Relaxed crystal structures

TiVPt2 (I4/mmm), relaxed in r2SCAN:
{"group": "I4/mmm", "cell": {"a": 3.917, "c": 7.762}, "sites": [["Ti", "2a", 0, 0, 0], ["V", "2b", 0, 0, 0.5], ["Pt", "4d", 0, 0.5, 0.25]]}

TiCo3 (I4/mmm), relaxed in r2SCAN:
{"group": "I4/mmm", "cell": {"a": 3.55, "c": 7.508}, "sites": [["Ti", "2a", 0, 0, 0], ["Co", "2b", 0, 0, 0.5], ["Co", "4d", 0, 0.5, 0.25]]}

TiTaFe2 (Fm-3m), relaxed in r2SCAN:
{"group": "Fm-3m", "cell": {"a": 6.036}, "sites": [["Ti", "4a", 0, 0, 0], ["Ta", "4b", 0.5, 0.5, 0.5], ["Fe", "8c", 0.25, 0.25, 0.25]]}

TiCo2Zn (I4/mmm), relaxed in r2SCAN:
{"group": "I4/mmm", "cell": {"a": 4.14, "c": 5.695}, "sites": [["Ti", "2a", 0, 0, 0], ["Zn", "2b", 0, 0, 0.5], ["Co", "4d", 0, 0.5, 0.25]]}

TiCo2Zn (Fm-3m), no spin, relaxed in r2SCAN:
{"group": "Fm-3m", "cell": {"a": 5.743}, "sites": [["Ti", "4a", 0, 0, 0], ["Co", "8c", 0.25, 0.25, 0.25], ["Zn", "4b", 0.5, 0.5, 0.5]]}

Co2TiGa (I4/mmm), relaxed in r2SCAN:
{"group": "I4/mmm", "cell": {"a": 4.164, "c": 5.673}, "sites": [["Ti", "2a", 0, 0, 0], ["Ga", "2b", 0, 0, 0.5], ["Co", "4d", 0, 0.5, 0.25]]}

Co2TiIn (Fm-3m), relaxed in PBEsol:
{"group": "Fm-3m", "cell": {"a": 5.989}, "sites": [["Co", "8c", 0.25, 0.25, 0.25], ["Ti", "4a", 0, 0, 0], ["In", "4b", 0.5, 0.5, 0.5]]}

Fe2TiGa (Fm-3m), relaxed in r2SCAN:
{"group": "Fm-3m", "cell": {"a": 5.787}, "sites": [["Fe", "8c", 0.25, 0.25, 0.25], ["Ti", "4a", 0, 0, 0], ["Ga", "4b", 0.5, 0.5, 0.5]]}
